Relaxed structures: amorphous Si68B17La15 oxide

A learned potential made each cell by melting and quenching, and DFT then relaxed it at 0 K.

A cell of the glass, with its volume free (B6La6O66Si24), relaxed in r2SCAN+rVV10:
102
Lattice="11.5182 0 0 0 11.5182 0 0 0 11.5182" pbc="T T T"
O 7.972 4.037 0.378
O 3.902 2.798 0.475
O 7.683 6.333 0.461
O 1.946 5.033 0.618
La 11.342 1.292 0.735
Si 8.364 2.51 0.826
Si 3.563 1.35 1.066
O 6.974 1.736 1.086
B 7.68 5.184 1.125
O 6.531 10.599 1.059
O 3.487 9.638 1.186
O 11.435 10.569 1.24
Si 6.348 0.487 1.875
O 2.556 7.264 1.865
O 4.765 0.762 1.963
O 2.267 1.321 2.022
O 9.483 2.581 1.953
Si 1.936 5.795 2.038
La 7.377 8.269 1.976
O 8.929 10.009 2.063
O 10.651 8.118 2.313
Si 3.617 8.453 2.304
Si 10.49 9.796 2.277
O 5.129 8.013 2.387
O 7.438 5.16 2.487
O 0.342 5.803 2.467
O 2.752 4.933 3.119
O 0.297 2.231 3.155
Si 11.21 7.027 3.337
O 6.994 0.451 3.352
Si 1.721 1.605 3.534
O 7.202 3.067 3.609
B 7.474 4.398 3.617
O 2.958 9.027 3.704
O 11.004 10.172 3.806
O 7.777 7.665 4.124
La 10.469 3.672 4.211
Si 7.48 1.636 4.331
O 2.735 2.598 4.316
O 10.054 6.297 4.251
O 0.839 7.528 4.33
O 1.509 0.288 4.422
Si 2.4 4.181 4.52
O 9.078 1.495 4.717
O 7.976 4.977 4.762
Si 8.534 6.559 4.913
Si 2.039 8.446 4.891
O 0.898 4.405 4.992
Si 0.388 10.776 4.967
O 3.406 4.784 5.649
O 6.692 1.6 5.723
O 1.288 9.633 5.732
O 2.916 7.479 5.846
O 10.867 11.439 6.043
Si 9.853 1.199 6.18
O 10.659 2.544 6.477
O 8.598 6.769 6.517
O 6.716 10.652 6.469
Si 3.139 6.06 6.582
O 5.745 8.524 6.812
Si 7.071 0.631 6.975
O 8.69 0.769 7.234
B 6.608 9.525 7.213
O 10.116 8.882 7.376
O 1.798 5.779 7.489
O 4.496 6.197 7.477
Si 9.463 7.49 7.7
O 10.656 6.354 7.954
Si 5.06 7.636 7.974
O 1.092 0.527 8.16
O 6.143 1.045 8.203
Si 0.646 6.405 8.449
O 7.288 9.434 8.391
La 1.034 2.61 8.462
O 3.752 8.434 8.5
La 11.38 10.357 8.614
O 6.926 3.236 8.807
O 1.121 7.948 8.828
B 6.012 2.256 8.86
O 6.158 7.398 9.145
O 8.53 7.464 9.069
B 7.353 8.342 9.327
O 4.819 2.356 9.572
Si 2.588 8.172 9.56
La 7.245 5.25 9.772
O 0.727 5.473 9.786
O 2.952 4.131 9.901
O 9.905 11.333 10.09
O 7.495 0.046 10.37
O 2.87 6.818 10.4
O 2.422 9.562 10.354
B 8.814 0.475 10.457
O 0.521 2.381 10.499
O 5.024 10.271 10.527
Si 4.344 3.518 10.596
Si 2.145 5.359 10.593
O 7.298 8.894 10.697
O 5.337 4.732 10.807
Si 6.607 10.347 10.934
O 9.029 1.741 11.061
Si 3.561 10.321 11.262
O 3.141 0.357 11.369

A cell of the glass, with its volume free (B6La4O63Si24), relaxed in r2SCAN+rVV10:
97
Lattice="11.3074 0 0 0 11.3074 0 0 0 11.3074" pbc="T T T"
Si 10.463 10.296 0.037
O 2.67 0.874 0.186
O 7.175 1.301 0.249
O 0.97 2.773 0.165
O 5.93 5.707 0.209
La 2.906 8.456 0.412
O 0.177 0.182 0.46
Si 7.601 11.067 0.536
O 0.827 7.588 0.834
Si 3.899 1.703 0.871
O 8.282 4.749 0.87
O 10.855 4.611 1.21
O 10.227 9.341 1.305
B 5.642 6.227 1.415
O 4.363 6.701 1.678
O 4.709 0.682 1.799
O 3.425 2.95 1.799
Si 9.492 5.251 1.797
O 9.668 6.852 1.811
Si 10.889 7.94 1.759
O 4.199 9.407 1.987
O 7.722 10.845 2.14
O 6.584 6.29 2.425
Si 4.338 10.748 2.8
Si 3.812 6.638 3.239
Si 3.152 3.522 3.272
O 9.199 4.664 3.262
O 0.167 8.132 3.287
O 3.625 5.06 3.45
O 2.435 7.449 3.38
O 7.222 8.629 3.457
O 1.568 3.477 3.602
B 1.093 7.179 3.582
Si 7.238 10.256 3.572
Si 6.528 7.23 3.754
O 5.667 10.697 3.832
O 3.202 11.101 3.88
O 0.655 5.955 3.97
O 4.951 7.307 4.177
O 9.089 2.12 4.373
O 4.004 2.734 4.417
Si 9.355 3.675 4.516
Si 0.896 4.523 4.655
O 7.99 10.635 4.931
O 7.315 6.599 5.032
O 10.812 3.946 5.194
O 5.653 4.601 5.472
O 8.227 4.143 5.629
Si 4.896 3.192 5.717
La 4.218 11.283 5.827
O 1.926 4.746 5.869
Si 7.073 5.236 5.905
O 5.852 1.946 5.997
La 8.187 1.29 6.248
O 0.384 0.55 6.968
O 3.862 3.349 6.969
La 7.964 9.015 7.103
Si 2.442 4.088 7.243
O 3.876 9.428 7.162
O 9.596 10.739 7.213
B 10.94 10.692 7.221
O 6.405 11.042 7.319
O 7.097 5.639 7.461
O 0.35 9.551 7.516
O 1.411 2.923 7.682
O 9.147 7.236 7.786
Si 0.402 1.746 8.053
O 10.181 2.373 8.096
O 9.356 4.57 8.168
B 5.798 0.388 8.343
O 2.552 5.253 8.311
Si 8.461 5.929 8.354
O 4.451 0.122 8.667
Si 3.862 9.847 8.693
B 9.891 3.537 8.833
O 1.065 7.41 8.915
Si 0.866 9.003 8.942
O 6.468 1.385 9.017
O 7.041 8.982 9.145
O 2.343 9.687 9.354
O 0.872 1.096 9.454
Si 1.937 6.144 9.526
O 7.985 6.017 9.897
O 4.772 9.17 9.881
B 6.179 9.37 10.068
O 11.124 9.521 10.073
O 10.164 3.549 10.164
O 6.949 3.615 10.231
O 0.883 5.152 10.264
O 3.116 6.679 10.422
Si 6.34 2.142 10.465
Si 1.156 1.239 11.046
O 4.816 2.276 10.979
Si 7.297 5.022 10.951
O 9 10.894 11.027
Si 0.082 4.069 11.11
O 6.49 10.052 11.233

A cell of the glass, with its volume free (B6La6O66Si24), relaxed in r2SCAN+rVV10:
102
Lattice="11.3628 0 0 0 11.3628 0 0 0 11.3628" pbc="T T T"
O 4.125 7.886 0.01
O 8.607 8.096 0.239
O 9.794 5.511 0.284
O 3.896 1.272 0.538
O 1.582 2.756 0.774
O 6.815 6.28 1.195
O 6.306 8.794 1.239
Si 6.55 2.327 1.308
Si 5.545 5.274 1.253
La 10.878 7.481 1.251
O 11.219 9.716 1.274
O 2.185 6.612 1.477
Si 7.542 7.753 1.466
O 8.113 2.148 1.695
O 6.269 3.888 1.685
B 4.248 1.476 1.79
O 1.358 0.385 1.86
Si 1.822 1.913 2.125
O 5.58 1.446 2.214
O 4.458 5.692 2.362
Si 0.766 10.359 2.419
La 8.519 4.853 2.643
O 8.634 7.425 2.594
O 3.326 1.887 2.745
Si 2.949 6.024 2.805
O 10.065 0.916 2.912
O 1.915 9.296 2.915
Si 8.58 1.521 3.133
O 0.968 2.654 3.332
O 2.183 4.692 3.298
O 7.591 0.318 3.512
O 0.241 7.502 3.814
O 0.033 10.608 3.857
B 10.64 0.349 4.015
B 1.402 3.79 3.959
O 2.855 7.132 3.983
O 8.619 2.812 4.097
O 6.923 5.3 4.052
Si 1.704 8.269 4.165
O 10.004 5.442 4.369
O 7.524 9.45 4.775
Si 7.134 11.031 4.94
Si 10.623 6.797 4.975
O 5.501 11.183 5.107
O 10.432 0.878 5.25
O 0.971 3.989 5.256
O 9.592 7.904 5.523
Si 6.831 5.494 5.636
O 1.561 8.85 5.644
Si 8.06 8.357 5.845
O 7.18 7.032 6.033
O 7.758 0.611 6.08
La 9.784 3.318 6.082
O 5.291 5.219 6.095
O 3.569 10.247 6.064
O 0.262 6.347 6.19
B 4.66 11.034 6.231
La 6.108 2.292 6.393
O 7.724 4.349 6.405
O 1.208 0.022 6.485
Si 1.219 5.08 6.481
O 2.741 5.488 6.647
Si 11.033 0.438 6.748
Si 2.092 10.009 6.699
O 4.017 3.122 6.961
Si 4.116 4.705 7.077
O 7.956 9.203 7.228
O 4.922 0.376 7.351
O 10.316 10.455 7.357
O 10.679 1.777 7.533
O 0.606 4.266 7.727
Si 8.946 10.073 8.148
O 1.999 9.643 8.245
O 6.501 2.506 8.642
O 4.465 5.187 8.597
O 8.307 0.013 8.866
B 11.337 4.047 8.938
O 10.071 4.563 9.053
O 9.245 8.992 9.345
O 8.499 6.521 9.507
B 9.232 0.717 9.667
La 4.546 0.916 9.674
O 2.029 1.097 9.95
Si 7.426 2.723 9.916
O 0.558 3.394 9.945
O 8.854 1.99 10.009
Si 3.803 4.891 10.021
Si 8.155 7.998 10.026
O 10.365 0.163 10.085
O 3.203 3.381 10.076
O 6.554 8.272 10.055
La 0.884 10.378 10.119
Si 9.092 5.185 10.22
O 2.631 5.957 10.34
O 7.787 4.226 10.403
Si 1.827 2.58 10.532
O 4.97 10.291 10.662
O 1.345 8.141 11.025
O 6.424 2.084 11.083
O 4.923 5.032 11.171
Si 5.45 8.874 11.158
Si 2.627 7.241 11.339

A cell of the glass, with its volume free (B6La6O66Si24), relaxed in r2SCAN+rVV10:
102
Lattice="11.4311 0 0 0 11.4311 0 0 0 11.4311" pbc="T T T"
La 6.121 2.879 0.424
O 0.473 8.653 0.44
O 10.997 6.375 0.591
O 4.297 4.502 0.668
O 8.073 11.301 0.671
B 2.648 0.426 1.212
Si 5.159 8.379 1.448
La 9.719 4.633 1.513
O 6.45 9.378 1.542
B 3.692 3.965 1.738
O 1.481 0.223 1.798
O 3.762 0.964 1.835
Si 7.795 10.185 1.816
O 2.348 3.977 1.886
O 9.039 9.128 1.857
O 3.925 9.349 2.006
O 8.565 6.512 2.058
O 7.313 3.835 2.307
La 11.256 10.302 2.317
O 4.517 3.238 2.621
O 5.356 7.196 2.569
Si 9.115 7.756 2.811
O 11.355 3.759 2.875
O 1.705 8.665 3.002
O 5.988 1.132 3.087
Si 4.462 1.689 3.1
Si 1.357 4.352 3.123
O 1.331 6.007 3.09
O 10.739 7.803 3.117
O 7.977 10.975 3.216
Si 3.177 9.253 3.439
Si 0.805 7.422 3.571
Si 7.653 3.645 3.839
Si 7.298 0.773 4.009
O 8.2 2.107 4.068
Si 4.98 7.053 4.15
O 2.967 10.676 4.084
O 8.941 4.635 4.155
O 8.405 8.137 4.206
O 4.061 5.757 4.434
O 2.173 3.961 4.498
O 4.001 8.326 4.461
O 11.098 10.662 4.507
O 3.942 1.527 4.612
O 6.464 3.893 4.928
O 1.431 1.104 5.116
O 6.252 7.034 5.129
Si 2.884 0.432 5.173
O 0.971 7.605 5.157
Si 3.168 4.835 5.424
O 6.993 0.307 5.519
Si 0.111 0.277 5.631
Si 9.511 5.028 5.636
Si 7.734 7.568 5.576
O 11.083 5.431 5.669
O 10.405 1.394 5.871
O 8.662 6.313 6.134
Si 0.784 6.449 6.255
Si 5.832 3.753 6.416
O 4.214 4.027 6.373
O 9.25 3.712 6.508
O 2.203 5.664 6.463
O 3.172 11.255 6.635
O 7.746 8.617 6.765
Si 7.02 0.976 6.999
O 6.022 2.253 6.985
Si 9.781 2.284 7.049
O 0.582 11.062 7.076
O 6.517 4.789 7.436
O 8.479 1.431 7.54
O 0.368 7.244 7.593
Si 2.044 10.989 7.822
O 6.409 11.327 8.023
O 10.925 2.55 8.16
O 2.224 9.643 8.663
O 11.285 5.134 8.783
La 8.677 8.229 8.762
O 2.281 0.822 8.855
Si 7.099 4.899 8.972
O 8.447 3.93 9.115
Si 0.495 6.592 9.087
B 5.897 0.056 9.263
Si 0.045 3.59 9.287
O 7.562 6.404 9.258
O 4.592 11.215 9.51
O 1.974 6.594 9.741
O 1.543 3.417 9.761
O 5.932 4.325 9.937
La 3.468 4.546 9.918
Si 3.423 0.84 10.004
O 10.939 7.573 9.965
O 8.1 9.989 10.094
O 6.693 0.505 10.332
B 9.004 3.501 10.286
O 4.087 2.234 10.396
O 10.378 3.432 10.506
La 2.634 8.833 10.689
B 7.677 11.034 10.779
O 2.811 0.02 11.307
O 8.298 3.254 11.4
B 11.262 7.52 11.419
O 4.685 7.966 11.423

A cell of the glass, with its volume free (B6La4O63Si24), relaxed in r2SCAN+rVV10:
97
Lattice="11.154 0 0 0 11.154 0 0 0 11.154" pbc="T T T"
O 10.084 2.718 0.149
Si 6.605 4.465 0.253
O 7.24 5.956 0.27
Si 6.453 7.367 0.315
O 7.342 8.649 0.688
O 4.854 1.93 0.796
O 1.388 2.237 0.851
Si 6.557 10.073 0.95
O 3.058 5.506 1.111
Si 11.128 2.87 1.39
O 5.277 7.229 1.435
Si 10.859 5.933 1.476
O 0.996 6.907 1.647
O 6.584 3.697 1.678
B 4.568 8.343 1.776
O 5.139 9.61 1.813
O 0.134 4.405 1.878
O 7.507 10.943 1.938
Si 5.475 2.542 2.113
Si 2.506 6.674 2.116
O 3.251 8.146 2.081
O 9.771 6.554 2.485
O 10.528 2.002 2.573
B 7.421 0.729 2.918
O 4.247 3.161 2.993
O 6.21 1.42 3.066
O 2.62 6.168 3.648
O 6.903 7.181 3.614
O 8.449 1.016 3.749
Si 9.792 1.869 3.997
O 1.991 1.975 3.966
Si 9.788 7.066 4.025
B 7.458 8.408 4.064
O 8.828 8.365 4.208
Si 3.37 2.739 4.268
O 7.407 4.544 4.327
O 6.68 9.47 4.31
O 5.041 5.531 4.389
La 4.67 10.421 4.537
O 9.46 3.346 4.597
B 8.763 4.516 4.575
Si 6.581 5.936 4.57
O 0.096 7.47 4.607
Si 3.515 5.557 4.826
O 9.364 5.716 4.855
O 10.833 1.122 4.969
O 3.007 4.053 5.149
O 4.313 1.77 5.171
Si 1.282 1.176 5.252
O 2.085 10.935 5.399
O 3.976 8.595 5.495
O 6.88 6.487 6.062
Si 0.326 7.261 6.219
O 6.498 1.27 6.287
O 3.324 6.208 6.31
O 0.635 5.735 6.563
Si 3.203 7.808 6.619
Si 4.907 1.635 6.701
O 1.565 1.973 6.653
O 1.622 8.197 6.731
O 10.115 7.876 6.855
O 8.52 0.297 7.17
B 7.48 1.142 7.217
O 4.407 0.188 7.251
Si 7.068 6.056 7.586
O 4.57 2.788 7.736
La 1.756 4.182 7.654
O 7.587 4.523 7.694
O 11.072 10.746 7.692
La 2.105 10.846 7.76
O 3.842 8.099 8.109
O 5.588 6.053 8.228
Si 9.462 7.903 8.333
Si 9.607 10.863 8.272
O 7.306 1.951 8.363
O 8.081 7.03 8.362
O 9.548 3.249 8.787
Si 7.944 3.394 8.762
O 9.054 9.413 8.754
Si 4.611 7.018 9.057
O 10.578 7.273 9.29
O 0.726 2.273 9.435
O 0.668 5.208 9.431
O 9.654 0.737 9.566
O 3.415 6.09 9.677
La 5.17 1.395 9.823
Si 10.285 2.205 9.79
B 10.946 6.083 9.909
O 2.826 0.939 9.955
O 5.556 7.727 10.146
O 2.828 3.589 10.264
O 7.335 3.576 10.257
Si 1.989 2.186 10.505
O 6.177 10.775 10.742
Si 3.53 4.946 10.838
O 5.092 4.582 10.876
O 10.3 5.917 11.141

A cell of the glass, with its volume free (B6La6O66Si24), relaxed in r2SCAN+rVV10:
102
Lattice="11.2829 0 0 0 11.2829 0 0 0 11.2829" pbc="T T T"
O 4.773 4.483 0.001
O 3.198 11.114 0.003
La 8.258 9.113 0.12
O 0.094 1.558 0.266
O 2.534 3.065 0.256
O 11.095 4.666 0.427
O 9.742 10.703 0.553
O 8.882 1.904 0.884
O 6.145 8.78 0.939
O 1.723 9.036 0.884
Si 10.117 0.849 1.13
O 6.978 3.709 1.164
O 1.746 6.289 1.178
Si 5.624 4.571 1.352
O 6.03 6.126 1.526
O 3.878 7.694 1.592
Si 0.537 5.351 1.738
Si 2.277 7.723 1.673
Si 7.586 2.325 1.762
Si 5.468 7.621 1.786
O 6.531 1.142 1.877
La 1.726 2.159 2.154
O 10.731 6.468 2.234
O 8.661 7.558 2.156
B 9.421 6.427 2.545
O 10.759 1 2.607
O 4.755 3.996 2.637
O 0.969 4.195 2.742
O 7.971 9.776 2.758
La 5.643 10.733 3.005
O 8.883 5.32 3.096
B 8.439 8.582 3.138
O 1.804 7.908 3.186
O 8.18 2.748 3.261
O 3.099 0.573 3.429
O 5.754 8.01 3.375
Si 8.177 4.224 4.033
Si 5.071 4.534 4.16
O 6.665 4.746 4.211
O 4.332 5.968 4.294
O 8.82 8.161 4.386
Si 2.153 8.468 4.634
La 9.717 1.104 4.741
Si 4.986 7.406 4.707
Si 2.392 0.17 4.814
O 1.709 9.998 4.76
O 3.76 8.455 4.908
O 5.956 0.39 4.959
O 1.085 1.17 5.153
O 4.613 3.534 5.342
O 8.898 3.899 5.416
O 9.979 10.3 5.51
O 1.331 7.517 5.635
Si 8.898 9.142 5.685
O 7.456 9.832 5.884
O 5.943 7.253 5.953
O 3.356 0.289 6.113
Si 6.815 0.005 6.258
O 7.926 1.179 6.512
B 5.219 3.344 6.594
O 10.636 2.217 6.739
Si 0.761 1.477 6.778
O 9.1 8.098 6.95
O 6.189 4.14 7.109
Si 1.555 7.23 7.193
O 2.095 2.202 7.346
O 4.783 2.248 7.307
Si 3.477 1.309 7.364
O 2.146 5.709 7.397
O 0.665 0.003 7.51
La 8.5 3.237 7.506
O 6.044 10.96 7.651
O 2.582 8.284 7.822
O 0.135 7.395 7.944
La 6.146 6.618 8.022
Si 10.037 8.138 8.256
O 4.85 8.709 8.401
O 3.483 0.465 8.749
O 8.003 5.408 8.792
B 3.566 8.165 8.85
O 10.179 9.656 8.798
Si 5.943 9.847 8.83
Si 2.777 5.428 8.877
Si 11.277 10.844 8.91
O 3.499 4.004 9.147
O 3.876 6.628 9.087
B 9.179 5.872 9.221
O 7.23 8.965 9.216
O 10.2 4.96 9.261
O 10.546 0.929 9.436
O 9.396 7.237 9.493
O 0.36 3.001 9.674
O 1.484 5.468 9.853
O 1.07 10.364 9.987
O 3.191 8.726 10.092
O 5.528 10.771 10.126
Si 4.243 0.469 10.181
B 11.214 1.842 10.219
Si 0.215 4.544 10.167
O 4.682 1.984 10.511
Si 3.802 3.358 10.634
Si 2.293 9.788 10.853
